Relaxed structures: In0.1875Al0.0625Ga0.75As/Al0.8125Ga0.1875As on GaAs(001)

Each layer is strained to the substrate's lattice, and an alloy is one quasirandom cell.

A superlattice of the two layers (Al20As48Ga23In5), relaxed in r2SCAN:
96
Lattice="7.9917 0 0 0 7.9917 0 0 0 34.4597" pbc="T T T"
In 0.026 0.02 0.738
Ga 3.975 0.02 0.741
Ga 0.026 3.978 0.726
Ga 3.983 3.979 0.693
As 5.981 3.911 2.079
As 5.901 0.1 2.202
As 2.028 3.996 2.172
As 2.094 7.99 2.296
Ga 5.951 2.043 3.642
In 5.964 5.964 3.648
Ga 2.036 2.033 3.655
Ga 2.048 5.957 3.66
As 7.986 2.097 5.01
As 3.997 2.018 5.136
As 0.1 5.897 5.101
As 3.916 5.991 5.221
In 0.01 0.024 6.571
Ga 3.979 0.024 6.599
Al 0.015 3.977 6.567
Ga 3.983 3.986 6.588
As 2.006 3.979 8.004
As 5.985 3.994 7.983
As 2.083 0.009 8.118
As 5.904 0.001 8.097
Ga 2.032 2.032 9.463
Ga 5.952 2.033 9.462
Ga 2.033 5.953 9.463
Ga 5.955 5.956 9.462
As 0.008 2.084 10.8
As 0 5.901 10.821
As 3.979 2.018 10.923
As 3.994 5.973 10.943
In 0.021 0.009 12.331
Ga 3.976 0.014 12.341
Ga 0.02 3.978 12.318
Ga 3.983 3.982 12.367
As 6.009 3.91 13.719
As 5.901 0.092 13.801
As 1.99 3.994 13.803
As 2.089 7.985 13.886
Ga 2.012 2.014 15.262
Ga 5.978 2.024 15.257
Ga 2.018 5.969 15.27
In 5.984 5.974 15.27
As 3.996 2.018 16.705
As 7.989 1.997 16.674
As 0.099 5.993 16.767
As 3.906 5.976 16.798
Al 0.019 0.019 18.13
Al 3.977 0.02 18.139
Al 0.019 3.976 18.128
Ga 3.977 3.976 18.172
As 5.995 0.006 19.531
As 6.006 3.988 19.544
As 1.997 0.024 19.572
As 1.983 3.972 19.586
Al 1.995 1.996 21.009
Al 5.995 1.995 20.969
Al 1.995 5.995 20.962
Ga 5.994 5.993 20.958
As 4.005 1.993 22.396
As 7.98 1.996 22.4
As 0 5.995 22.384
As 3.994 5.997 22.38
Ga 4 3.999 23.806
Al 7.986 3.999 23.802
Al 4.001 7.988 23.809
Al 7.986 7.988 23.806
As 1.993 3.996 25.222
As 5.997 3.997 25.228
As 1.996 7.989 25.218
As 5.995 7.989 25.224
Al 1.996 1.995 26.638
Al 5.995 1.995 26.639
Al 1.996 5.995 26.637
Al 5.995 5.995 26.639
As 3.997 1.984 28.049
As 3.997 6.006 28.044
As 7.989 1.997 28.063
As 7.99 5.994 28.057
Ga 4 4 29.443
Al 7.989 4 29.476
Al 3.999 7.986 29.485
Al 7.989 7.986 29.482
As 5.994 0 30.911
As 2.017 4.005 30.865
As 5.975 3.994 30.881
As 1.997 7.982 30.896
Al 2.015 2.012 32.272
Al 5.974 2.01 32.316
Al 2.015 5.98 32.309
Ga 5.974 5.979 32.323
As 3.972 1.987 33.731
As 0.02 2.092 33.651
As 0.007 5.905 33.694
As 3.988 6.005 33.771
